Relaxed crystal structures

CaInO2Cl (C2/m), relaxed in r2SCAN+rVV10:
{"group": "C2/m", "cell": {"a": 11.043, "b": 3.968, "c": 8.341, "beta": 102.73}, "sites": [["Ca", "4i", 0.1139, 0, 0.3002], ["In", "4i", 0.3661, 0, 0.0247], ["O", "4i", 0.1822, 0, 0.0582], ["O", "4i", 0.4629, 0, 0.8169], ["Cl", "4i", 0.1653, 0, 0.6377]]}

ZnSbO2Cl (P21/m), relaxed in r2SCAN+rVV10:
{"group": "P2_1/m", "cell": {"a": 5.729, "b": 3.958, "c": 7.18, "beta": 83.38}, "sites": [["Zn", "2e", 0.127, 0.25, 0.1101], ["Sb", "2e", 0.2006, 0.25, 0.6035], ["O", "2e", 0.0052, 0.25, 0.8563], ["O", "2e", 0.9532, 0.25, 0.4031], ["Cl", "2e", 0.5004, 0.25, 0.182]]}

PbBiO2Cl (Cmcm), relaxed in r2SCAN+rVV10:
{"group": "Cmcm", "cell": {"a": 5.625, "b": 12.322, "c": 5.575}, "sites": [["Pb", "4c", 0, 0.1078, 0.25], ["Bi", "4c", 0, 0.4101, 0.25], ["O", "8e", 0.2626, 0, 0], ["Cl", "4c", 0, 0.7545, 0.25]]}

SrBiO2Cl (Cmcm), relaxed in r2SCAN+rVV10:
{"group": "Cmcm", "cell": {"a": 5.704, "b": 12.278, "c": 5.597}, "sites": [["Sr", "4c", 0, 0.1112, 0.25], ["Bi", "4c", 0, 0.4168, 0.25], ["O", "8e", 0.2659, 0, 0], ["Cl", "4c", 0, 0.7552, 0.25]]}

CdAsO2Cl (P21/m), relaxed in r2SCAN+rVV10:
{"group": "P2_1/m", "cell": {"a": 6.148, "b": 3.926, "c": 7.095, "beta": 104.03}, "sites": [["Cd", "2e", 0.2006, 0.25, 0.4378], ["As", "2e", 0.1472, 0.25, 0.9116], ["O", "2e", 0.9464, 0.25, 0.0697], ["O", "2e", 0.9777, 0.25, 0.6667], ["Cl", "2e", 0.5588, 0.25, 0.313]]}

PbSbO2Cl (Cmcm), relaxed in r2SCAN+rVV10:
{"group": "Cmcm", "cell": {"a": 5.608, "b": 12.18, "c": 5.448}, "sites": [["Pb", "4c", 0, 0.1191, 0.25], ["Sb", "4c", 0, 0.4201, 0.25], ["O", "8e", 0.2732, 0, 0], ["Cl", "4c", 0, 0.7563, 0.25]]}

PbBiO2Cl (Cmcm), relaxed in r2SCAN:
{"group": "Cmcm", "cell": {"a": 5.653, "b": 12.504, "c": 5.597}, "sites": [["Pb", "4c", 0, 0.1066, 0.25], ["Bi", "4c", 0, 0.4118, 0.25], ["O", "8e", 0.2633, 0, 0], ["Cl", "4c", 0, 0.755, 0.25]]}

MgSbO2Cl (P21/m), relaxed in r2SCAN+rVV10:
{"group": "P2_1/m", "cell": {"a": 5.707, "b": 3.914, "c": 7.274, "beta": 99.68}, "sites": [["Mg", "2e", 0.1272, 0.25, 0.3937], ["Sb", "2e", 0.1974, 0.25, 0.8979], ["O", "2e", -0.0002, 0.25, 0.642], ["O", "2e", 0.9654, 0.25, 0.102], ["Cl", "2e", 0.524, 0.25, 0.322]]}

CaBiO2Cl (P21/m), relaxed in r2SCAN+rVV10:
{"group": "P2_1/m", "cell": {"a": 6.344, "b": 4.096, "c": 7.728, "beta": 105.02}, "sites": [["Ca", "2e", 0.1724, 0.25, 0.4211], ["Bi", "2e", 0.1811, 0.25, 0.9088], ["O", "2e", 0.9712, 0.25, 0.0976], ["O", "2e", 0.9908, 0.25, 0.6456], ["Cl", "2e", 0.5606, 0.25, 0.3184]]}

CaGaO2Cl (C2/m), relaxed in r2SCAN+rVV10:
{"group": "C2/m", "cell": {"a": 9.899, "b": 3.792, "c": 8.654, "beta": 103.16}, "sites": [["Ca", "4i", 0.1076, 0, 0.2935], ["Ga", "4i", 0.362, 0, 0.0003], ["O", "4i", 0.1865, 0, 0.0547], ["O", "4i", 0.4755, 0, 0.8398], ["Cl", "4i", 0.164, 0, 0.6268]]}

SrSbO2Cl (Cmcm), relaxed in r2SCAN+rVV10:
{"group": "Cmcm", "cell": {"a": 5.649, "b": 11.96, "c": 5.452}, "sites": [["Sr", "4c", 0, 0.1227, 0.25], ["Sb", "4c", 0, 0.4234, 0.25], ["O", "8e", 0.2745, 0, 0], ["Cl", "4c", 0, 0.7562, 0.25]]}

BaSbO2Cl (Cmcm), relaxed in r2SCAN+rVV10:
{"group": "Cmcm", "cell": {"a": 5.852, "b": 12.734, "c": 5.535}, "sites": [["Ba", "4c", 0, 0.1287, 0.25], ["Sb", "4c", 0, 0.4298, 0.25], ["O", "8e", 0.2827, 0, 0], ["Cl", "4c", 0, 0.7516, 0.25]]}
